Relaxed structures from a DFT study of CoCp(CO)2 adsorbed on TiN(111), with a full layer of NH in the places of the next N

They can include metastable forms and reference structures, such as a clean host or a free molecule. Learned potentials proposed many of the starting structures, and made any amorphous part.

A slab (C7CoH17N48O14Ti48), relaxed in r2SCAN+rVV10 with the first 48 atoms held:
135
Lattice="10.3475 0 0 -5.1737 8.9612 0 0 0 31" pbc="T T F"
O 1.725 0 5
O 6.898 0 5
O -0.862 1.494 5
O 4.311 1.494 5
O 1.725 2.987 5
O 6.898 2.987 5
O -0.862 4.481 5
O 4.311 4.481 5
O -3.449 5.974 5
O 1.725 5.974 5
O -0.862 7.468 5
O 4.311 7.468 5
Ti 3.449 0 5.95
Ti 8.623 0 5.95
Ti 0.862 1.494 5.95
Ti 6.036 1.494 5.95
Ti -1.725 2.987 5.95
Ti 3.449 2.987 5.95
Ti 0.862 4.481 5.95
Ti 6.036 4.481 5.95
Ti -1.725 5.974 5.95
Ti 3.449 5.974 5.95
Ti -4.311 7.468 5.95
Ti 0.862 7.468 5.95
N 0 0 7.17
N 5.174 0 7.17
N 2.587 1.494 7.17
N 7.761 1.494 7.17
N 0 2.987 7.17
N 5.174 2.987 7.17
N -2.587 4.481 7.17
N 2.587 4.481 7.17
N 0 5.974 7.17
N 5.174 5.974 7.17
N -2.587 7.468 7.17
N 2.587 7.468 7.17
Ti 1.725 0 8.389
Ti 6.898 0 8.389
Ti -0.862 1.494 8.389
Ti 4.311 1.494 8.389
Ti 1.725 2.987 8.389
Ti 6.898 2.987 8.389
Ti -0.862 4.481 8.389
Ti 4.311 4.481 8.389
Ti -3.449 5.974 8.389
Ti 1.725 5.974 8.389
Ti -0.862 7.468 8.389
Ti 4.311 7.468 8.389
N 3.449 0.001 9.61
N 8.623 0.001 9.611
N 0.862 1.494 9.611
N 6.036 1.495 9.611
N -1.725 2.987 9.612
N 3.45 2.987 9.611
N 0.862 4.48 9.61
N 6.036 4.48 9.611
N -1.725 5.974 9.61
N 3.45 5.974 9.61
N -4.312 7.468 9.611
N 0.863 7.469 9.609
Ti 0 0.003 10.837
Ti 2.588 1.494 10.834
Ti 7.762 1.496 10.841
Ti 0.003 2.986 10.837
Ti 5.176 2.989 10.838
Ti 2.587 4.482 10.832
Ti 7.758 4.482 10.838
Ti 0.002 5.977 10.828
Ti 5.173 5.976 10.835
Ti -2.586 7.469 10.832
Ti 2.586 7.466 10.831
Ti -0.001 8.96 10.831
N 4.311 1.493 12.05
N -0.862 4.48 12.046
N 1.725 5.976 12.048
N -0.861 7.47 12.047
N 4.311 7.467 12.05
N 1.723 8.959 12.049
N 1.724 0.003 12.052
N -0.861 1.494 12.058
N 1.724 2.986 12.052
N 6.898 2.989 12.06
N 4.314 4.482 12.052
N 6.897 5.974 12.051
Ti 3.449 0.008 13.282
Ti 0.859 1.5 13.3
Ti 6.031 1.498 13.284
Ti 3.441 2.996 13.279
Ti 8.622 2.986 13.296
Ti 0.864 4.491 13.275
Ti 6.044 4.481 13.302
Ti -1.717 5.983 13.273
Ti 3.455 5.976 13.283
Ti -4.3 7.466 13.28
Ti 0.867 7.475 13.285
Ti 3.456 8.957 13.281
N 7.758 1.486 14.348
N 2.587 4.483 14.35
N -2.585 7.47 14.348
N 5.174 0.002 14.358
N 2.587 1.497 14.359
N 0 2.996 14.357
N 5.171 2.986 14.36
N -2.579 4.487 14.354
N 0 5.975 14.352
N 5.176 5.976 14.359
N 2.588 7.469 14.358
N 5.174 8.958 14.359
H 7.697 1.359 15.35
H 2.59 1.485 15.373
H 5.069 2.967 15.369
H -0.008 3.094 15.367
H -2.472 4.545 15.363
H 2.56 4.492 15.364
H -0.012 5.959 15.367
H 5.164 5.976 15.374
H 2.574 7.43 15.372
H -2.565 7.462 15.362
H -0.028 8.932 15.372
H 5.203 8.877 15.37
H 7.05 3 16.578
H 9.366 1.657 16.725
C 8.883 2.185 17.535
C 7.668 2.89 17.457
O 1.642 4.78 17.547
O -1.895 6.933 17.563
C 0.527 4.538 17.718
C -1.597 5.831 17.728
Co -1.131 4.203 18.005
C 7.428 3.483 18.744
C -0.954 2.334 18.873
H 6.586 4.109 18.994
H -0.024 1.923 19.234
C 8.476 3.107 19.628
H -1.776 3.39 20.664

A slab (C7CoH17N48O14Ti48), relaxed in r2SCAN+rVV10 with the first 48 atoms held:
135
Lattice="10.3475 0 0 -5.1737 8.9612 0 0 0 31" pbc="T T F"
O 1.725 0 5
O 6.898 0 5
O -0.862 1.494 5
O 4.311 1.494 5
O 1.725 2.987 5
O 6.898 2.987 5
O -0.862 4.481 5
O 4.311 4.481 5
O -3.449 5.974 5
O 1.725 5.974 5
O -0.862 7.468 5
O 4.311 7.468 5
Ti 3.449 0 5.95
Ti 8.623 0 5.95
Ti 0.862 1.494 5.95
Ti 6.036 1.494 5.95
Ti -1.725 2.987 5.95
Ti 3.449 2.987 5.95
Ti 0.862 4.481 5.95
Ti 6.036 4.481 5.95
Ti -1.725 5.974 5.95
Ti 3.449 5.974 5.95
Ti -4.311 7.468 5.95
Ti 0.862 7.468 5.95
N 0 0 7.17
N 5.174 0 7.17
N 2.587 1.494 7.17
N 7.761 1.494 7.17
N 0 2.987 7.17
N 5.174 2.987 7.17
N -2.587 4.481 7.17
N 2.587 4.481 7.17
N 0 5.974 7.17
N 5.174 5.974 7.17
N -2.587 7.468 7.17
N 2.587 7.468 7.17
Ti 1.725 0 8.389
Ti 6.898 0 8.389
Ti -0.862 1.494 8.389
Ti 4.311 1.494 8.389
Ti 1.725 2.987 8.389
Ti 6.898 2.987 8.389
Ti -0.862 4.481 8.389
Ti 4.311 4.481 8.389
Ti -3.449 5.974 8.389
Ti 1.725 5.974 8.389
Ti -0.862 7.468 8.389
Ti 4.311 7.468 8.389
N 3.45 0 9.611
N 8.622 0 9.608
N 0.863 1.494 9.608
N 6.035 1.494 9.611
N -1.725 2.988 9.611
N 3.45 2.988 9.611
N 0.863 4.482 9.611
N 6.037 4.481 9.612
N -1.725 5.974 9.612
N 3.45 5.974 9.61
N -4.311 7.467 9.61
N 0.861 7.468 9.612
Ti -0.002 0.005 10.828
Ti 5.172 0.001 10.837
Ti 2.586 1.495 10.831
Ti 7.76 1.492 10.832
Ti 0.003 2.988 10.832
Ti 5.176 2.988 10.836
Ti -2.586 4.482 10.841
Ti 2.589 4.484 10.834
Ti 0 5.974 10.838
Ti 5.174 5.973 10.836
Ti -2.584 7.467 10.838
Ti 2.588 7.469 10.832
N 1.726 0.003 12.045
N 6.899 0.001 12.05
N -0.861 1.493 12.047
N 1.725 2.988 12.049
N 4.309 7.468 12.046
N 4.312 1.494 12.051
N 6.897 2.988 12.053
N -0.862 4.484 12.054
N 4.313 4.482 12.055
N -3.446 5.971 12.056
N 1.726 5.975 12.051
N -0.864 7.467 12.057
Ti 3.455 0.009 13.289
Ti 8.627 0.001 13.282
Ti 0.866 1.493 13.282
Ti 6.045 1.5 13.286
Ti -1.719 2.986 13.272
Ti 3.45 2.991 13.279
Ti 0.86 4.479 13.284
Ti 6.035 4.489 13.302
Ti -1.724 5.984 13.308
Ti 3.445 5.977 13.29
Ti -4.311 7.473 13.264
Ti 0.865 7.474 13.281
N 5.178 0.005 14.355
N 2.588 1.495 14.352
N 7.764 1.494 14.355
N 0 2.985 14.354
N 5.175 2.988 14.361
N -2.586 4.479 14.358
N 2.583 4.48 14.356
N 0.001 5.974 14.363
N 5.17 5.982 14.353
N -2.59 7.477 14.351
N 2.587 7.468 14.354
N -5.171 8.959 14.35
H 2.56 1.503 15.366
H 7.776 1.459 15.369
H 5.13 2.923 15.373
H 0.011 2.951 15.368
H 7.812 4.35 15.361
H 2.581 4.464 15.37
H 0.089 5.96 15.373
H 5.178 6.076 15.364
H -2.717 7.534 15.357
H 2.594 7.482 15.368
H 5.18 8.936 15.364
H 0 8.953 15.37
H -1.88 6.024 16.602
H 6.158 4.678 16.809
C -2.488 5.935 17.491
O 3.533 7.793 17.541
O 1.866 1.028 17.563
C 6.648 5.228 17.6
C 4.649 7.565 17.72
C -3.591 8.884 17.735
Co -4.038 7.254 18.023
C -2.238 6.561 18.759
C 6.153 5.405 18.941
H -1.395 7.198 18.983
H 5.229 4.998 19.323
C -3.274 6.202 19.665
H -3.36 6.508 20.694

A slab (C7CoH17N48O14Ti48), relaxed in r2SCAN+rVV10 with the first 48 atoms held:
135
Lattice="10.3475 0 0 -5.1737 8.9612 0 0 0 31" pbc="T T F"
O 1.725 0 5
O 6.898 0 5
O -0.862 1.494 5
O 4.311 1.494 5
O 1.725 2.987 5
O 6.898 2.987 5
O -0.862 4.481 5
O 4.311 4.481 5
O -3.449 5.974 5
O 1.725 5.974 5
O -0.862 7.468 5
O 4.311 7.468 5
Ti 3.449 0 5.95
Ti 8.623 0 5.95
Ti 0.862 1.494 5.95
Ti 6.036 1.494 5.95
Ti -1.725 2.987 5.95
Ti 3.449 2.987 5.95
Ti 0.862 4.481 5.95
Ti 6.036 4.481 5.95
Ti -1.725 5.974 5.95
Ti 3.449 5.974 5.95
Ti -4.311 7.468 5.95
Ti 0.862 7.468 5.95
N 0 0 7.17
N 5.174 0 7.17
N 2.587 1.494 7.17
N 7.761 1.494 7.17
N 0 2.987 7.17
N 5.174 2.987 7.17
N -2.587 4.481 7.17
N 2.587 4.481 7.17
N 0 5.974 7.17
N 5.174 5.974 7.17
N -2.587 7.468 7.17
N 2.587 7.468 7.17
Ti 1.725 0 8.389
Ti 6.898 0 8.389
Ti -0.862 1.494 8.389
Ti 4.311 1.494 8.389
Ti 1.725 2.987 8.389
Ti 6.898 2.987 8.389
Ti -0.862 4.481 8.389
Ti 4.311 4.481 8.389
Ti -3.449 5.974 8.389
Ti 1.725 5.974 8.389
Ti -0.862 7.468 8.389
Ti 4.311 7.468 8.389
N 3.45 0 9.609
N 8.623 0 9.611
N 0.862 1.494 9.609
N 6.036 1.494 9.61
N -1.726 2.988 9.611
N 3.45 2.988 9.611
N 0.863 4.481 9.61
N 6.036 4.482 9.612
N -1.725 5.973 9.611
N 3.45 5.974 9.612
N -4.312 7.467 9.612
N 0.864 7.467 9.611
Ti 0 0.003 10.833
Ti 2.584 1.489 10.829
Ti 7.76 1.494 10.834
Ti 0 2.987 10.832
Ti 5.176 2.991 10.838
Ti -2.585 4.482 10.838
Ti 2.589 4.484 10.838
Ti 0.001 5.973 10.833
Ti 5.173 5.974 10.842
Ti -2.584 7.469 10.832
Ti 2.588 7.47 10.836
Ti 0.001 8.96 10.83
N 1.726 0.002 12.049
N 6.9 -0.001 12.05
N 4.313 1.49 12.043
N 1.722 2.987 12.045
N -0.862 7.468 12.049
N -0.861 1.494 12.05
N 6.899 2.989 12.055
N -0.863 4.481 12.051
N 4.314 4.485 12.06
N -3.449 5.972 12.053
N 1.727 5.975 12.054
N 4.31 7.467 12.054
Ti 3.454 0.01 13.284
Ti 0.868 1.502 13.287
Ti 6.045 1.489 13.281
Ti -1.724 2.989 13.284
Ti 3.449 2.993 13.266
Ti 0.853 4.487 13.28
Ti 6.035 4.479 13.307
Ti -1.727 5.982 13.285
Ti 3.451 5.973 13.306
Ti -4.303 7.479 13.273
Ti 0.865 7.469 13.279
Ti 3.46 8.96 13.285
N 2.59 1.499 14.348
N 5.171 2.977 14.345
N 0.003 0.002 14.356
N 5.175 0.004 14.353
N 7.764 1.491 14.356
N 0.001 2.99 14.354
N -2.587 4.483 14.361
N 2.58 4.475 14.354
N -0.002 5.977 14.355
N 5.178 5.979 14.363
N -2.586 7.471 14.355
N 2.588 7.469 14.361
H 5.083 2.839 15.344
H 0.016 0.024 15.37
H 2.635 1.539 15.363
H 7.781 1.464 15.37
H -0.012 2.952 15.368
H 2.486 4.388 15.36
H -2.566 4.487 15.376
H -0.02 5.979 15.37
H 5.265 6.106 15.365
H -2.56 7.488 15.369
H 2.568 7.476 15.375
H -0.017 8.911 15.365
H 4.352 4.608 16.379
H 6.197 2.895 17.31
C 4.409 4.217 17.385
O 0.672 2.12 17.546
O -1.177 8.625 17.522
C 3.801 0.783 17.719
C 1.802 2.259 17.729
C 5.374 3.31 17.873
Co 3.481 2.442 18.028
C 3.486 4.456 18.448
H 2.608 5.083 18.386
C 5.072 3.02 19.253
C 3.919 3.743 19.613
H 5.629 2.348 19.886
H 3.429 3.735 20.573

A slab (C7CoH17N48O14Ti48), relaxed in r2SCAN+rVV10 with the first 48 atoms held:
135
Lattice="10.3475 0 0 -5.1737 8.9612 0 0 0 31" pbc="T T F"
O 1.725 0 5
O 6.898 0 5
O -0.862 1.494 5
O 4.311 1.494 5
O 1.725 2.987 5
O 6.898 2.987 5
O -0.862 4.481 5
O 4.311 4.481 5
O -3.449 5.974 5
O 1.725 5.974 5
O -0.862 7.468 5
O 4.311 7.468 5
Ti 3.449 0 5.95
Ti 8.623 0 5.95
Ti 0.862 1.494 5.95
Ti 6.036 1.494 5.95
Ti -1.725 2.987 5.95
Ti 3.449 2.987 5.95
Ti 0.862 4.481 5.95
Ti 6.036 4.481 5.95
Ti -1.725 5.974 5.95
Ti 3.449 5.974 5.95
Ti -4.311 7.468 5.95
Ti 0.862 7.468 5.95
N 0 0 7.17
N 5.174 0 7.17
N 2.587 1.494 7.17
N 7.761 1.494 7.17
N 0 2.987 7.17
N 5.174 2.987 7.17
N -2.587 4.481 7.17
N 2.587 4.481 7.17
N 0 5.974 7.17
N 5.174 5.974 7.17
N -2.587 7.468 7.17
N 2.587 7.468 7.17
Ti 1.725 0 8.389
Ti 6.898 0 8.389
Ti -0.862 1.494 8.389
Ti 4.311 1.494 8.389
Ti 1.725 2.987 8.389
Ti 6.898 2.987 8.389
Ti -0.862 4.481 8.389
Ti 4.311 4.481 8.389
Ti -3.449 5.974 8.389
Ti 1.725 5.974 8.389
Ti -0.862 7.468 8.389
Ti 4.311 7.468 8.389
N 3.45 0.001 9.609
N 8.622 0 9.611
N 0.862 1.495 9.609
N 6.036 1.494 9.611
N -1.725 2.987 9.611
N 3.45 2.989 9.612
N 0.863 4.481 9.611
N 6.035 4.481 9.612
N -1.725 5.973 9.61
N 3.449 5.974 9.612
N 0.863 7.468 9.61
N 6.035 7.467 9.61
Ti 0.001 0.002 10.831
Ti 2.585 1.492 10.831
Ti 7.76 1.496 10.836
Ti 0.001 2.988 10.834
Ti 5.174 2.99 10.841
Ti -2.584 4.48 10.837
Ti 2.589 4.482 10.839
Ti -0.001 5.975 10.832
Ti 5.171 5.975 10.838
Ti -2.585 7.47 10.828
Ti 2.586 7.47 10.835
Ti -0.001 8.96 10.831
N 1.726 0.002 12.047
N 6.898 -0.001 12.05
N 4.31 1.492 12.049
N 1.724 2.987 12.049
N -3.449 5.974 12.046
N -0.862 7.47 12.049
N -0.863 1.496 12.051
N 6.899 2.988 12.057
N -0.863 4.48 12.051
N 4.311 4.482 12.061
N 1.727 5.976 12.053
N 4.31 7.467 12.051
Ti 3.453 0.008 13.285
Ti 0.862 1.502 13.282
Ti 6.043 1.489 13.28
Ti -1.728 2.994 13.297
Ti 3.445 2.992 13.285
Ti 0.854 4.49 13.278
Ti 6.035 4.48 13.296
Ti -1.724 5.984 13.277
Ti 3.457 5.975 13.304
Ti -4.305 7.478 13.271
Ti 0.867 7.469 13.284
Ti 3.46 8.96 13.28
N 0.002 0.003 14.348
N 5.172 2.98 14.348
N 5.175 0.001 14.357
N 2.587 1.496 14.358
N 7.761 1.491 14.359
N 0 2.99 14.358
N -2.587 4.489 14.358
N 2.584 4.48 14.36
N 0 5.976 14.35
N 5.182 5.982 14.353
N -2.588 7.47 14.352
N 2.589 7.47 14.36
H 0.02 0.001 15.361
H 7.787 1.421 15.37
H 2.558 1.465 15.372
H 5.121 2.85 15.35
H 0 2.977 15.373
H 2.469 4.458 15.368
H -2.598 4.571 15.37
H -0.033 5.983 15.364
H 5.298 6.048 15.359
H -2.602 7.455 15.367
H 2.577 7.472 15.374
H -0.014 8.924 15.371
H 4.418 4.515 16.505
H 6.716 3.169 16.82
C 4.987 4.432 17.419
O -1.043 6.255 17.535
C 6.193 3.725 17.586
O -4.519 8.503 17.573
C -2.163 6.043 17.711
C -4.251 7.393 17.734
Co 6.518 5.753 18.004
C 4.689 5.071 18.669
C 6.633 3.91 18.945
H 3.84 5.711 18.854
H 7.539 3.505 19.368
C 5.687 4.715 19.622
H 5.731 5.032 20.651

A slab (C7CoH17N48O14Ti48), relaxed in rev-vdW-DF2 with the first 48 atoms held:
135
Lattice="10.362 0 0 -5.181 8.9737 0 0 0 31.0434" pbc="T T F"
O 1.727 0 5.007
O 6.908 0 5.007
O -0.863 1.496 5.007
O 4.317 1.496 5.007
O 1.727 2.991 5.007
O 6.908 2.991 5.007
O -0.863 4.487 5.007
O 4.317 4.487 5.007
O -3.454 5.982 5.007
O 1.727 5.982 5.007
O -0.863 7.479 5.007
O 4.317 7.479 5.007
Ti 3.454 0 5.958
Ti 8.635 0 5.958
Ti 0.863 1.496 5.958
Ti 6.045 1.496 5.958
Ti -1.727 2.991 5.958
Ti 3.454 2.991 5.958
Ti 0.863 4.487 5.958
Ti 6.045 4.487 5.958
Ti -1.727 5.982 5.958
Ti 3.454 5.982 5.958
Ti -4.317 7.479 5.958
Ti 0.863 7.479 5.958
N 0 0 7.18
N 5.181 0 7.18
N 2.591 1.496 7.18
N 7.772 1.496 7.18
N 0 2.991 7.18
N 5.181 2.991 7.18
N -2.591 4.487 7.18
N 2.591 4.487 7.18
N 0 5.982 7.18
N 5.181 5.982 7.18
N -2.591 7.479 7.18
N 2.591 7.479 7.18
Ti 1.727 0 8.401
Ti 6.908 0 8.401
Ti -0.863 1.496 8.401
Ti 4.317 1.496 8.401
Ti 1.727 2.991 8.401
Ti 6.908 2.991 8.401
Ti -0.863 4.487 8.401
Ti 4.317 4.487 8.401
Ti -3.454 5.982 8.401
Ti 1.727 5.982 8.401
Ti -0.863 7.479 8.401
Ti 4.317 7.479 8.401
N 3.454 0.001 9.623
N 8.636 0.002 9.625
N 0.863 1.496 9.625
N 6.045 1.497 9.624
N -1.727 2.991 9.625
N 3.454 2.991 9.624
N 0.863 4.486 9.623
N 6.045 4.487 9.624
N -1.728 5.982 9.623
N 3.455 5.984 9.623
N -4.318 7.479 9.624
N 0.864 7.48 9.622
Ti 5.18 0 10.847
Ti 2.591 4.489 10.847
Ti 0.001 5.986 10.844
Ti 5.181 5.984 10.85
Ti -2.59 7.479 10.848
Ti 2.59 7.478 10.848
Ti 0 0.003 10.854
Ti 2.592 1.497 10.851
Ti 7.773 1.498 10.856
Ti 0.002 2.991 10.853
Ti 5.183 2.993 10.851
Ti -2.593 4.489 10.852
N 1.726 0.003 12.069
N -0.863 1.496 12.076
N 4.316 1.496 12.066
N 1.727 2.991 12.067
N 6.908 2.993 12.072
N -0.864 4.487 12.062
N 4.32 4.488 12.067
N -3.454 5.982 12.067
N 1.728 5.985 12.063
N -0.862 7.48 12.065
N 4.318 7.478 12.066
N 1.726 8.972 12.065
Ti 3.452 0.004 13.299
Ti 0.86 1.502 13.318
Ti 6.036 1.499 13.294
Ti -1.728 2.99 13.309
Ti 3.447 2.999 13.296
Ti 0.868 4.497 13.287
Ti 6.05 4.487 13.313
Ti -1.72 5.987 13.291
Ti 3.46 5.986 13.297
Ti -4.307 7.475 13.295
Ti 0.867 7.485 13.3
Ti 3.459 8.973 13.302
N 5.18 0.002 14.383
N 2.59 1.499 14.386
N 7.766 1.492 14.373
N 0.001 3.001 14.379
N 5.178 2.991 14.384
N -2.584 4.489 14.383
N 2.591 4.49 14.374
N 0.001 5.983 14.377
N 5.183 5.984 14.384
N -2.589 7.479 14.377
N 2.592 7.479 14.384
N -5.181 8.972 14.386
H 7.68 1.408 15.387
H 2.598 1.489 15.41
H 5.11 2.979 15.406
H 0.003 3.119 15.397
H -2.512 4.52 15.404
H 2.582 4.506 15.398
H -0.007 5.963 15.4
H 5.172 5.981 15.408
H 2.581 7.444 15.408
H -2.567 7.459 15.4
H -0.023 8.949 15.407
H 5.215 8.882 15.406
H 9.415 1.636 16.627
H 7.097 2.983 16.949
C 9.065 2.107 17.543
O -1.837 6.794 17.632
C 7.853 2.811 17.714
O 1.862 4.849 17.655
C 0.755 4.54 17.829
C -1.468 5.707 17.814
Co -0.891 4.107 18.113
C -0.584 2.17 18.793
H 0.398 1.74 18.977
C 7.806 3.294 19.076
H 7.001 3.886 19.504
C -1.382 2.87 19.75
H -1.121 3.067 20.786

A slab (C7CoH17N48O14Ti48), relaxed in vdW-DF2 with the first 48 atoms held:
135
Lattice="10.6041 0 0 -5.3021 9.1834 0 0 0 31.7688" pbc="T T F"
O 1.768 0 5.124
O 7.069 0 5.124
O -0.883 1.531 5.124
O 4.418 1.531 5.124
O 1.768 3.061 5.124
O 7.069 3.061 5.124
O -0.883 4.592 5.124
O 4.418 4.592 5.124
O -3.535 6.122 5.124
O 1.768 6.122 5.124
O -0.883 7.653 5.124
O 4.418 7.653 5.124
Ti 3.534 0 6.098
Ti 8.837 0 6.098
Ti 0.883 1.531 6.098
Ti 6.186 1.531 6.098
Ti -1.768 3.061 6.098
Ti 3.534 3.061 6.098
Ti 0.883 4.592 6.098
Ti 6.186 4.592 6.098
Ti -1.768 6.122 6.098
Ti 3.534 6.122 6.098
Ti -4.418 7.653 6.098
Ti 0.883 7.653 6.098
N 0 0 7.348
N 5.302 0 7.348
N 2.651 1.531 7.348
N 7.953 1.531 7.348
N 0 3.061 7.348
N 5.302 3.061 7.348
N -2.651 4.592 7.348
N 2.651 4.592 7.348
N 0 6.122 7.348
N 5.302 6.122 7.348
N -2.651 7.653 7.348
N 2.651 7.653 7.348
Ti 1.768 0 8.597
Ti 7.069 0 8.597
Ti -0.883 1.531 8.597
Ti 4.418 1.531 8.597
Ti 1.768 3.061 8.597
Ti 7.069 3.061 8.597
Ti -0.883 4.592 8.597
Ti 4.418 4.592 8.597
Ti -3.535 6.122 8.597
Ti 1.768 6.122 8.597
Ti -0.883 7.653 8.597
Ti 4.418 7.653 8.597
N 3.535 0.001 9.847
N 8.837 0.001 9.848
N 0.884 1.531 9.848
N 6.186 1.532 9.848
N -1.768 3.061 9.848
N 3.535 3.062 9.848
N 0.884 4.591 9.847
N 6.185 4.592 9.848
N -1.768 6.122 9.847
N 3.535 6.123 9.847
N -4.419 7.653 9.847
N 0.884 7.654 9.846
Ti 0 0.003 11.104
Ti 5.302 0 11.1
Ti 2.652 1.532 11.102
Ti 7.954 1.533 11.106
Ti 0.002 3.061 11.103
Ti 5.303 3.063 11.105
Ti -2.653 4.593 11.104
Ti 2.651 4.593 11.1
Ti 0.002 6.125 11.097
Ti 5.301 6.126 11.104
Ti -2.651 7.655 11.099
Ti 2.65 7.654 11.101
N 1.766 0.002 12.346
N 7.068 -0.001 12.345
N -0.883 1.531 12.349
N 4.418 1.531 12.345
N 1.767 3.061 12.346
N -0.883 4.592 12.341
N 4.419 4.593 12.347
N 1.767 6.124 12.343
N 7.068 6.123 12.345
N -0.883 7.655 12.342
N 4.418 7.653 12.346
N 7.068 3.062 12.351
Ti 3.534 0.007 13.613
Ti 0.881 1.536 13.624
Ti 6.183 1.534 13.615
Ti -1.768 3.062 13.62
Ti 3.528 3.069 13.613
Ti 0.884 4.599 13.609
Ti 6.191 4.593 13.629
Ti -1.763 6.131 13.604
Ti 3.537 6.123 13.616
Ti -4.41 7.653 13.615
Ti 0.886 7.66 13.617
Ti 3.54 9.181 13.614
N 0 -0.001 14.698
N 5.3 0.001 14.696
N 2.65 1.533 14.696
N 7.952 1.527 14.69
N -0.001 3.067 14.694
N 5.299 3.061 14.698
N -2.646 4.597 14.689
N 2.65 4.593 14.69
N -0.001 6.124 14.688
N 5.303 6.123 14.698
N -2.65 7.655 14.687
N 2.651 7.653 14.696
H 2.655 1.524 15.716
H 7.923 1.47 15.705
H 5.239 3.047 15.716
H -0.006 3.11 15.712
H -2.577 4.636 15.705
H 2.627 4.599 15.709
H -0.012 6.11 15.707
H 5.292 6.127 15.718
H 2.642 7.631 15.716
H -2.628 7.658 15.706
H 5.317 9.15 15.717
H -0.021 9.166 15.716
H 7.149 3.176 17.168
H 9.421 1.751 17.443
O 1.673 4.829 17.957
O -1.864 7.278 17.967
C 7.762 3.11 18.053
C 8.951 2.362 18.198
C 0.539 4.682 18.172
C -1.601 6.164 18.182
Co -1.18 4.486 18.519
C 7.529 3.802 19.299
C -1.155 2.573 19.544
H 6.701 4.464 19.499
H -0.258 2.135 19.951
C 8.55 3.433 20.23
H -1.968 3.769 21.25
